Relaxed structures: Fm-3m Rb2TeCl6(100) on P42/mcm AgTaF6(001)

2 cells of Rb2TeCl6(100) on 4 of AgTaF6(001), with [010] along [100]; the film is strained by −2.4% and −2.4% in the plane and +2.3% along its normal. The learned potential PET-MAD placed the film on the substrate, for up to three pairs of terminations. DFT then relaxed up to 6 Å on each side of the interface, with the rest of the substrate held and the rest of the film rigid, and the same atoms of each slab alone.

The interface (16 Ag, 48 Cl, 96 F, 16 Rb, 16 Ta and 8 Te atoms), relaxed in r2SCAN+rVV10:
200
Lattice="9.9017 0 0 0 9.9017 0 0 0 53.76" pbc="T T F"
F 1.515 1.601 7.105
F 6.466 1.601 7.105
F 3.444 8.215 7.077
F 8.395 8.215 7.077
Ag 4.938 9.872 7.117
Ag 9.889 9.872 7.117
F 3.377 3.413 7.182
F 8.328 3.413 7.182
F 1.556 6.421 7.174
F 6.507 6.421 7.174
Ta 2.377 2.606 8.534
Ta 7.328 2.606 8.534
Ta 2.572 7.228 8.514
Ta 7.523 7.228 8.514
F 1.014 3.895 8.61
F 5.965 3.895 8.61
F 3.929 5.933 8.592
F 8.88 5.933 8.592
F 3.671 1.172 8.701
F 8.622 1.172 8.701
F 1.297 8.677 8.675
F 6.248 8.677 8.675
F 3.621 8.28 9.744
F 8.572 8.28 9.744
F 1.346 1.55 9.774
F 6.297 1.55 9.774
F 3.324 3.495 9.911
F 8.275 3.495 9.911
F 1.631 6.356 9.906
F 6.582 6.356 9.906
Ag 4.936 4.941 10.893
Ag 9.887 4.941 10.893
Ag 4.923 9.88 10.923
Ag 9.874 9.88 10.923
F 3.435 1.516 11.887
F 8.386 1.516 11.887
F 1.516 3.435 11.887
F 6.466 3.435 11.887
F 3.435 6.466 11.887
F 8.386 6.466 11.887
F 1.516 8.386 11.887
F 6.466 8.386 11.887
F 1.121 1.121 13.226
F 6.072 1.121 13.226
Ta 2.475 2.475 13.226
Ta 7.426 2.475 13.226
F 3.829 3.829 13.226
F 8.78 3.829 13.226
F 1.121 6.072 13.226
F 6.072 6.072 13.226
Ta 2.475 7.426 13.226
Ta 7.426 7.426 13.226
F 3.829 8.78 13.226
F 8.78 8.78 13.226
F 3.435 1.516 14.565
F 8.386 1.516 14.565
F 1.516 3.435 14.565
F 6.466 3.435 14.565
F 3.435 6.466 14.565
F 8.386 6.466 14.565
F 1.516 8.386 14.565
F 6.466 8.386 14.565
Ag 0 0 15.545
Ag 4.951 0 15.545
Ag 0 4.951 15.545
Ag 4.951 4.951 15.545
F 1.516 1.516 16.525
F 6.466 1.516 16.525
F 3.435 3.435 16.525
F 8.386 3.435 16.525
F 1.516 6.466 16.525
F 6.466 6.466 16.525
F 3.435 8.386 16.525
F 8.386 8.386 16.525
F 3.829 1.121 17.864
F 8.78 1.121 17.864
Ta 2.475 2.475 17.864
Ta 7.426 2.475 17.864
F 1.121 3.829 17.864
F 6.072 3.829 17.864
F 3.829 6.072 17.864
F 8.78 6.072 17.864
Ta 2.475 7.426 17.864
Ta 7.426 7.426 17.864
F 1.121 8.78 17.864
F 6.072 8.78 17.864
F 1.471 6.433 19.138
F 1.539 1.52 19.226
F 6.492 1.485 19.192
F 3.405 3.419 19.228
F 8.357 3.416 19.236
F 8.415 8.407 19.157
F 6.53 6.519 19.27
F 3.407 8.333 19.251
Ag 4.928 5.021 20.037
Ag 4.905 0.03 20.152
Ag 9.762 0.097 20.206
Ag 9.838 5.031 20.3
F 3.186 6.2 21.114
F 6.083 3.283 21.166
F 1.254 8.229 21.182
F 6.637 8.708 21.243
F 3.522 1.619 21.329
F 8.24 1.559 21.42
F 8.553 6.812 21.386
F 1.426 3.392 21.498
F 6.034 6.17 22.017
F 3.717 8.676 22.031
F 8.382 4.124 22.163
F 1.056 0.882 22.297
Ta 2.408 7.35 22.414
Ta 7.182 2.648 22.574
F 1.05 6.025 22.628
Ta 7.254 7.515 22.601
Ta 2.352 2.223 22.688
F 6.037 1.193 22.842
F 3.569 3.645 23.122
F 8.511 8.847 23.145
F 3.573 6.548 23.705
F 6.262 3.729 23.847
F 5.949 8.155 23.807
F 1.742 8.403 23.864
F 3.142 1.075 23.974
F 8.44 2.288 23.984
F 7.907 6.364 23.984
F 1.233 2.818 24.132
Ag 9.422 4.576 24.476
Ag 4.236 4.461 25.199
Rb 0.025 0.273 25.264
Cl 1.288 5.871 25.634
Cl 6.666 0.578 25.8
Rb 4.054 8.488 25.826
Cl 4.253 5.026 27.537
Cl 1.086 2.977 27.844
Te 1.581 5.408 28.142
Te 6.638 0.535 28.303
Cl 4.117 0.919 28.273
Cl 6.213 7.893 28.286
Cl 9.155 0.108 28.418
Cl 7.014 3.007 28.406
Cl 9.121 5.826 28.434
Cl 2.038 7.916 28.422
Cl 1.877 5.188 30.66
Cl 6.647 0.468 30.894
Rb 4.36 2.942 30.919
Rb 9.173 2.895 30.907
Cl 1.765 0.542 30.962
Cl 6.669 5.479 30.958
Rb 4.225 7.967 30.982
Rb 9.168 7.957 31.014
Cl 9.12 0.424 33.516
Te 1.751 0.513 33.515
Cl 4.283 0.597 33.512
Cl 6.791 2.93 33.511
Cl 1.665 3.048 33.515
Cl 4.169 5.375 33.516
Te 6.702 5.463 33.515
Cl 9.234 5.548 33.512
Cl 1.84 7.881 33.511
Cl 6.615 7.998 33.515
Cl 1.75 0.51 36.066
Rb 4.225 2.986 36.111
Rb 9.176 2.985 36.108
Cl 6.701 5.461 36.066
Rb 4.225 7.936 36.108
Rb 9.176 7.936 36.111
Cl 6.698 0.513 36.155
Cl 1.747 5.464 36.155
Cl 4.169 0.424 38.707
Te 6.702 0.513 38.705
Cl 9.234 0.597 38.703
Cl 1.84 2.93 38.702
Cl 6.615 3.048 38.706
Cl 9.12 5.375 38.707
Te 1.751 5.463 38.705
Cl 4.283 5.548 38.703
Cl 6.791 7.881 38.702
Cl 1.665 7.998 38.706
Cl 6.702 0.512 41.263
Rb 4.225 2.987 41.269
Rb 9.177 2.987 41.337
Cl 1.752 5.463 41.263
Rb 4.226 7.938 41.337
Rb 9.176 7.938 41.269
Cl 1.751 0.512 41.448
Cl 6.702 5.463 41.448
Cl 9.12 0.432 43.861
Cl 4.284 0.596 43.859
Cl 6.766 2.934 43.907
Cl 1.685 3.05 43.903
Cl 4.169 5.383 43.861
Cl 9.235 5.546 43.859
Cl 1.815 7.885 43.907
Cl 6.636 8.001 43.903
Te 1.75 0.514 43.993
Te 6.701 5.465 43.993
Rb 4.222 2.981 46.042
Rb 9.173 7.932 46.042
Cl 1.749 0.516 46.6
Cl 6.7 5.467 46.6

The strained slab of Fm-3m Rb2TeCl6(100) alone (48 Cl, 16 Rb and 8 Te atoms), relaxed in r2SCAN+rVV10:
72
Lattice="9.9017 0 0 0 9.9017 0 0 0 34.56" pbc="T T F"
Cl 6.764 0.076 6.81
Cl 1.763 5.758 6.816
Rb 4.282 7.842 7.452
Rb 9.233 7.899 7.476
Te 6.732 0.525 9.425
Cl 1.693 2.873 9.448
Cl 6.812 2.973 9.428
Te 1.778 5.323 9.435
Cl 4.208 0.538 9.485
Cl 4.307 5.3 9.524
Cl 9.262 0.413 9.617
Cl 9.152 5.445 9.597
Cl 6.688 7.812 9.656
Cl 1.845 7.94 9.651
Cl 6.688 0.547 11.949
Cl 1.801 5.315 11.959
Rb 4.25 2.928 12.066
Rb 9.2 2.926 12.07
Rb 4.257 7.879 12.134
Rb 9.207 7.882 12.134
Cl 1.794 0.476 12.16
Cl 6.721 5.38 12.16
Cl 9.15 0.365 14.705
Te 1.781 0.454 14.703
Cl 4.313 0.538 14.701
Cl 6.821 2.872 14.7
Cl 1.694 2.989 14.704
Cl 4.199 5.316 14.705
Te 6.732 5.405 14.703
Cl 9.264 5.489 14.701
Cl 1.87 7.823 14.7
Cl 6.645 7.94 14.704
Cl 1.78 0.452 17.254
Cl 6.728 0.454 17.343
Rb 4.255 2.927 17.3
Rb 9.206 2.926 17.297
Cl 1.777 5.405 17.343
Cl 6.731 5.403 17.254
Rb 4.255 7.877 17.297
Rb 9.206 7.878 17.3
Cl 4.199 0.365 19.895
Te 6.732 0.454 19.893
Cl 9.264 0.538 19.891
Cl 1.87 2.872 19.89
Cl 6.645 2.989 19.894
Cl 9.15 5.316 19.895
Te 1.781 5.405 19.893
Cl 4.313 5.489 19.891
Cl 6.821 7.823 19.89
Cl 1.694 7.94 19.894
Cl 6.732 0.454 22.451
Rb 4.255 2.929 22.457
Rb 9.207 2.929 22.525
Cl 1.781 5.404 22.451
Rb 4.256 7.88 22.525
Rb 9.206 7.879 22.457
Cl 1.781 0.454 22.636
Cl 6.732 5.405 22.636
Cl 9.149 0.374 25.049
Cl 4.314 0.537 25.047
Cl 4.199 5.325 25.049
Cl 9.264 5.488 25.047
Cl 6.796 2.876 25.095
Cl 1.715 2.992 25.091
Cl 1.845 7.826 25.095
Cl 6.665 7.943 25.091
Te 1.78 0.456 25.181
Te 6.731 5.407 25.181
Rb 4.252 2.923 27.23
Rb 9.202 7.874 27.23
Cl 1.779 0.458 27.788
Cl 6.73 5.409 27.788
